Relaxed surfaces of HfOH (P-4m2)

Miller indices refer to the conventional cell with roughly a = 3.5 Å, c = 28.3 Å. A slab's termination, or an adsorbate's site, needn't be the most stable one. Unless it was free, the lattice is the bulk crystal's, which may come from another functional.

A (106) slab (48 H, 48 Hf and 48 O atoms), relaxed in r2SCAN+rVV10 with the first 64 atoms held:
144
Lattice="3.528 0 0 0 35.3873 0 0 0 25.6228" pbc="T T F"
H 0 6.925 10.621
O 0 24.655 10.647
H 1.764 4.192 10.782
O 1.764 21.85 10.755
H 0 1.443 10.931
O 0 30.938 10.935
O 1.764 28.054 10.983
Hf 0 10.516 11.1
Hf 1.764 13.438 11.079
H 1.764 34.075 11.075
Hf 1.764 7.739 11.228
Hf 0 16.497 11.162
Hf 1.764 19.607 11.282
Hf 0 5.031 11.408
Hf 0 22.725 11.408
Hf 1.764 25.843 11.534
Hf 1.764 2.323 11.588
Hf 0 28.952 11.654
Hf 1.764 32.012 11.737
Hf 0 34.933 11.716
H 1.764 11.427 11.78
O 0 14.351 11.761
H 0 8.61 11.879
O 0 20.484 11.937
H 1.764 5.868 12.033
O 1.764 17.659 12.029
H 0 3.139 12.197
O 0 26.735 12.201
O 1.764 23.91 12.293
H 1.764 0.397 12.351
H 0 32.967 12.45
O 1.764 30.043 12.468
H 0 10.32 13.154
O 0 16.341 13.246
H 1.764 7.564 13.299
O 1.764 13.456 13.294
H 0 4.815 13.448
O 0 22.544 13.475
H 1.764 2.082 13.609
O 1.764 19.74 13.582
O 1.764 25.943 13.811
O 0 28.828 13.763
H 0 34.72 13.758
Hf 0 8.406 13.927
Hf 1.764 11.327 13.907
H 1.764 31.964 13.903
Hf 0 14.387 13.989
Hf 1.764 5.629 14.055
Hf 1.764 17.497 14.109
Hf 0 2.921 14.235
Hf 0 20.614 14.235
Hf 1.764 0.213 14.415
Hf 1.764 23.732 14.361
Hf 0 26.842 14.481
Hf 0 32.823 14.543
H 1.764 9.317 14.607
O 0 12.241 14.589
Hf 1.764 29.902 14.564
H 0 6.5 14.706
O 0 18.374 14.764
H 1.764 3.758 14.86
O 1.764 15.549 14.856
H 0 1.028 15.024
O 0 24.625 15.028
H 0 14.521 7.422
H 1.764 11.767 7.541
O 0 20.675 7.534
O 1.764 17.79 7.603
H 0 8.991 7.675
H 1.764 6.227 7.847
O 1.764 24.003 7.835
O 0 26.915 7.843
H 0 3.463 8.023
O 1.764 30.046 7.974
H 1.764 0.598 8.193
O 0 33.105 8.152
Hf 0 12.678 8.31
Hf 0 18.729 8.302
Hf 1.764 15.555 8.385
Hf 1.764 9.906 8.464
Hf 1.764 21.767 8.485
Hf 0 7.18 8.635
Hf 0 24.925 8.58
Hf 1.764 27.982 8.731
Hf 1.764 4.408 8.806
Hf 0 31.013 8.826
H 1.764 13.561 8.934
O 0 16.473 8.887
Hf 0 1.642 8.97
H 0 10.757 9.019
Hf 1.764 33.966 9.064
H 1.764 8.002 9.163
O 1.764 19.846 9.228
O 0 22.645 9.151
H 0 5.25 9.318
O 0 28.914 9.447
H 1.764 2.474 9.493
O 1.764 26.019 9.476
O 1.764 31.978 9.605
H 0 35.07 9.636
H 0 12.451 10.302
O 0 18.458 10.374
H 1.764 9.703 10.451
O 1.764 15.595 10.476
O 1.764 21.772 15.142
H 1.764 33.634 15.199
O 1.764 27.889 15.285
H 0 30.811 15.323
H 0 8.27 16.005
O 1.764 11.394 16.055
O 0 14.275 16.08
H 1.764 5.471 16.152
H 0 2.685 16.328
O 1.764 17.573 16.349
O 0 20.398 16.295
H 1.764 35.301 16.484
Hf 1.764 9.365 16.585
O 1.764 23.794 16.608
O 0 26.654 16.587
H 0 32.525 16.623
Hf 0 6.307 16.669
Hf 1.764 3.532 16.832
Hf 0 12.304 16.79
H 1.764 29.757 16.777
Hf 1.764 15.335 16.942
Hf 0 0.744 16.999
Hf 0 18.454 17.029
Hf 1.764 21.501 17.201
Hf 1.764 33.376 17.178
Hf 0 24.657 17.288
Hf 1.764 27.687 17.311
H 1.764 7.361 17.446
Hf 0 30.608 17.355
O 0 10.225 17.495
H 0 4.481 17.614
O 1.764 13.346 17.687
O 0 16.283 17.709
H 1.764 1.703 17.785
O 0 22.453 17.928
O 1.764 19.552 17.963
H 0 34.316 17.962
H 1.764 31.54 18.129
O 1.764 25.761 18.197
H 0 28.677 18.155

A (001) slab (24 H, 24 Hf and 24 O atoms), relaxed in r2SCAN+rVV10 with the first 52 atoms held:
72
Lattice="3.528 0 0 0 7.0561 0 0 0 42.9698" pbc="T T F"
O 0 1.764 12.279
O 0 5.292 12.279
O 1.764 0 12.608
O 1.764 3.528 12.608
Hf 0 0 13.729
Hf 0 3.528 13.729
O 0 1.764 14.891
O 0 5.292 14.891
O 1.764 0 15.09
O 1.764 3.528 15.09
Hf 1.764 1.764 16.23
Hf 1.764 5.292 16.23
H 0 1.764 17.423
H 0 5.292 17.423
H 1.764 0 17.488
H 1.764 3.528 17.488
Hf 0 0 18.559
Hf 0 3.528 18.559
H 1.764 0 19.621
H 0 1.764 19.61
H 1.764 3.528 19.621
H 0 5.292 19.61
Hf 1.764 1.764 20.708
Hf 1.764 5.292 20.708
H 1.764 0 21.724
H 0 1.764 21.726
H 1.764 3.528 21.724
H 0 5.292 21.726
Hf 0 0 22.77
Hf 0 3.528 22.77
H 1.764 0 23.815
H 0 1.764 23.817
H 1.764 3.528 23.815
H 0 5.292 23.817
Hf 1.764 1.764 24.833
Hf 1.764 5.292 24.833
H 1.764 0 25.931
H 0 1.764 25.92
H 1.764 3.528 25.931
H 0 5.292 25.92
Hf 0 0 26.982
Hf 0 3.528 26.982
H 1.764 0 28.118
H 0 1.764 28.053
H 1.764 3.528 28.118
H 0 5.292 28.053
Hf 1.764 1.764 29.31
Hf 1.764 5.292 29.31
O 0 1.764 30.451
O 0 5.292 30.451
O 1.764 0 30.65
O 1.764 3.528 30.65
O 1.691 0 7.538
O 0.985 3.528 7.513
Hf 3.496 0 8.486
Hf 2.719 3.528 8.454
O 3.056 1.76 9.396
O 3.056 5.296 9.395
O 1.239 0 10.226
O 1.442 3.528 10.19
Hf 1.777 1.757 11.181
Hf 1.777 5.298 11.181
Hf 0.002 3.537 31.794
Hf 0.002 7.048 31.794
O 2.84 5.292 32.734
O 3.076 1.764 32.792
O 1.15 3.534 33.609
O 1.151 7.051 33.608
Hf 0.774 1.764 34.544
Hf 1.65 5.292 34.503
O 3.369 5.292 35.45
O 2.572 1.764 35.485

A (102) slab (36 H, 36 Hf and 36 O atoms), relaxed in r2SCAN+rVV10 with the first 40 atoms held:
108
Lattice="3.528 0 0 0 29.2226 0 0 0 24.9495" pbc="T T F"
O 1.764 28.103 10.539
H 0 6.44 10.602
H 1.764 15.123 10.945
O 0 22.343 10.924
H 0 8.562 11.13
O 1.764 1.342 11.151
Hf 0 16.143 11.199
Hf 1.764 23.743 11.272
Hf 0 2.43 11.422
Hf 1.764 9.628 11.395
H 1.764 17.245 11.473
O 0 24.805 11.536
H 0 10.616 11.641
O 1.764 3.751 11.751
H 0 12.646 12.146
O 1.764 19.702 12.084
O 0 27.3 12.157
H 1.764 6.077 12.33
Hf 1.764 13.631 12.391
Hf 0 20.829 12.365
Hf 1.764 28.739 12.515
Hf 0 7.117 12.588
H 0 14.686 12.654
O 1.764 22.236 12.715
O 0 0.597 12.784
H 1.764 8.147 12.845
H 0 16.756 13.169
O 1.764 24.756 13.342
O 0 3.131 13.414
H 1.764 10.188 13.352
Hf 1.764 17.976 13.473
Hf 0 11.204 13.605
Hf 0 25.815 13.605
Hf 1.764 4.431 13.738
O 0 19.083 13.748
H 1.764 12.217 13.857
H 0 5.588 14.026
O 1.764 27.251 13.963
O 0 21.492 14.347
H 1.764 14.271 14.368
H 1.764 15.816 7.503
O 0 23.243 7.468
O 1.764 1.88 7.59
H 0 9.194 7.632
Hf 1.764 24.593 8
O 0 25.737 8.001
Hf 0 3.198 8.127
Hf 0 16.822 8.096
H 1.764 17.978 8.063
O 1.764 4.354 8.154
Hf 1.764 10.229 8.248
H 0 11.282 8.245
O 1.764 20.676 8.598
H 0 13.439 8.679
O 0 28.477 8.702
H 1.764 6.846 8.859
Hf 0 21.753 8.921
Hf 1.764 14.434 9.038
Hf 1.764 0.455 9.098
Hf 0 7.905 9.219
O 1.764 23.137 9.324
O 0 1.656 9.431
H 0 15.412 9.351
H 1.764 8.844 9.541
H 0 17.621 9.843
O 1.764 25.655 9.82
O 0 4.061 9.986
H 1.764 11.028 9.987
Hf 1.764 18.915 9.997
Hf 0 26.831 9.998
Hf 0 12.082 10.125
Hf 1.764 5.307 10.277
O 0 19.954 10.295
H 1.764 13.025 10.468
H 0 7.745 14.509
O 1.764 0.469 14.65
Hf 0 15.29 14.704
H 1.764 16.388 14.823
Hf 1.764 8.759 14.874
Hf 1.764 22.773 14.893
Hf 0 1.514 15.05
H 0 9.777 15.022
O 1.764 2.846 15.146
O 0 23.938 15.068
O 1.764 18.814 15.409
H 0 11.902 15.485
O 0 26.46 15.554
H 1.764 5.291 15.663
Hf 0 19.941 15.741
Hf 1.764 12.851 15.772
Hf 0 6.295 15.909
Hf 1.764 27.844 15.95
H 0 13.865 16.115
O 1.764 21.146 16.201
H 1.764 7.278 16.258
O 0 28.919 16.322
H 0 16.004 16.597
Hf 1.764 17.215 16.6
H 1.764 9.451 16.819
Hf 0 10.524 16.794
Hf 1.764 3.769 16.876
O 1.764 23.871 16.879
Hf 0 25.018 16.888
O 0 2.568 16.994
O 0 18.325 17.222
H 1.764 11.571 17.361
O 1.764 26.359 17.416
H 0 4.998 17.469

A (103) slab (48 H, 48 Hf and 48 O atoms), relaxed in r2SCAN+rVV10 with the first 84 atoms held:
144
Lattice="3.528 0 0 0 30.2687 0 0 0 31.1939" pbc="T T F"
Hf 0 21.754 11.764
Hf 0 12.05 11.908
Hf 0 2.346 12.052
H 0 17.616 12.103
H 1.764 13.029 12.273
O 1.764 23.113 12.271
O 0 28.207 12.29
O 1.764 3.621 12.528
H 0 8.472 12.455
Hf 1.764 18.794 12.542
Hf 1.764 9.501 12.839
Hf 1.764 29.596 12.808
O 0 19.862 12.941
H 1.764 15.012 13.013
O 0 0.371 13.198
H 0 10.455 13.195
O 1.764 25.545 13.179
H 1.764 5.867 13.366
Hf 0 15.996 13.381
Hf 0 26.568 13.561
Hf 0 6.871 13.741
H 1.764 17.06 13.778
O 0 22.188 13.809
H 0 12.414 13.927
O 0 2.817 14.111
H 1.764 7.866 14.112
O 1.764 27.954 14.078
Hf 1.764 13.366 14.282
Hf 1.764 23.539 14.313
Hf 1.764 4.073 14.579
H 0 14.384 14.662
O 1.764 19.433 14.663
O 0 24.565 14.696
H 1.764 9.836 14.847
O 1.764 0.062 14.965
H 0 5.19 14.996
Hf 0 20.521 15.069
Hf 0 10.817 15.213
Hf 0 1.113 15.357
H 0 16.383 15.408
H 1.764 11.795 15.579
O 1.764 21.879 15.576
O 0 26.974 15.595
O 1.764 2.388 15.833
H 0 7.238 15.761
Hf 1.764 17.561 15.848
Hf 1.764 8.267 16.145
Hf 1.764 28.362 16.113
O 0 18.629 16.246
H 1.764 13.778 16.319
H 0 9.221 16.501
O 1.764 24.311 16.484
O 0 29.406 16.503
H 1.764 4.634 16.671
Hf 0 14.762 16.686
Hf 0 25.334 16.866
Hf 0 5.637 17.046
H 1.764 15.827 17.083
O 0 20.954 17.114
H 0 11.181 17.232
O 0 1.584 17.416
H 1.764 6.632 17.417
O 1.764 26.72 17.383
Hf 1.764 12.132 17.587
Hf 1.764 22.306 17.619
Hf 1.764 2.839 17.884
H 0 13.151 17.967
O 1.764 18.199 17.969
O 0 23.331 18.001
H 1.764 8.602 18.153
H 0 3.956 18.301
O 1.764 29.097 18.27
Hf 0 19.287 18.375
Hf 0 9.583 18.519
H 0 15.149 18.713
Hf 0 30.148 18.663
H 1.764 10.562 18.884
O 1.764 20.645 18.882
O 0 25.74 18.9
O 1.764 1.154 19.138
H 0 6.005 19.066
Hf 1.764 16.327 19.153
Hf 1.764 27.129 19.419
Hf 1.764 7.034 19.45
O 0 5.207 7.49
O 1.764 2.27 8.177
Hf 1.764 6.2 8.22
H 0 7.446 8.383
Hf 0 3.374 8.765
O 0 29.529 8.959
H 0 9.605 9.175
O 1.764 4.538 9.259
Hf 1.764 0.495 9.516
Hf 1.764 10.51 9.827
O 1.764 26.73 9.766
O 0 1.627 9.926
H 0 11.556 9.928
H 1.764 6.933 10.047
Hf 0 27.811 10.246
Hf 0 7.954 10.329
O 0 23.455 10.45
H 0 13.635 10.59
O 0 4.008 10.801
O 1.764 29.121 10.78
H 1.764 8.905 10.886
Hf 1.764 24.76 11.027
Hf 1.764 14.522 11.15
Hf 1.764 5.288 11.308
O 1.764 20.653 11.284
H 0 15.586 11.356
O 0 25.825 11.413
O 1.764 1.246 11.601
H 0 6.368 11.746
H 1.764 11.047 11.65
H 1.764 12.61 19.578
O 0 17.488 19.589
H 0 8.021 19.737
O 1.764 23.037 19.747
O 0 28.193 19.898
H 1.764 3.452 20.002
Hf 0 13.614 19.956
Hf 0 4.529 20.165
Hf 0 24.113 20.165
H 1.764 14.675 20.385
O 0 19.868 20.414
H 0 10.048 20.472
H 1.764 5.416 20.719
O 1.764 25.414 20.722
Hf 1.764 10.983 20.919
Hf 1.764 21.123 20.927
H 0 12.028 21.14
O 1.764 17.087 21.188
H 1.764 7.457 21.442
O 0 22.234 21.435
Hf 0 8.495 21.599
Hf 0 18.207 21.637
H 0 14.222 21.894
H 1.764 9.406 22.176
O 1.764 19.407 22.22
Hf 1.764 15.378 22.312
H 1.764 11.571 22.9
Hf 0 12.617 22.946
O 0 16.425 22.936
H 1.764 13.667 23.616
